Relaxed structures from a DFT study of a free-standing (110) film of 5 cation layers cut from zinc blende (F-43m) ZnO; indexed on a 4.5 × 4.5 × 4.5 Å cell, bare

They can include metastable forms, forms that only their symmetry keeps from distorting, and reference structures, such as a clean host or a free molecule. Many lattices were held, and may come from another functional. Learned potentials proposed many of the starting structures, and made any amorphous part.

A film (5 O and 5 Zn atoms), relaxed in r2SCAN+rVV10:
10
Lattice="3.2141 0 0 0 4.5455 0 0 0 20.4" pbc="T T F"
O 1.605 3.469 6.978
Zn 3.212 4.358 7.209
O 3.212 1.185 8.59
Zn 1.605 2.308 8.552
Zn 3.21 0.034 10.2
O 1.603 3.439 10.2
O 3.208 1.185 11.811
Zn 1.6 2.308 11.848
Zn 3.205 4.359 13.191
O 1.598 3.469 13.422
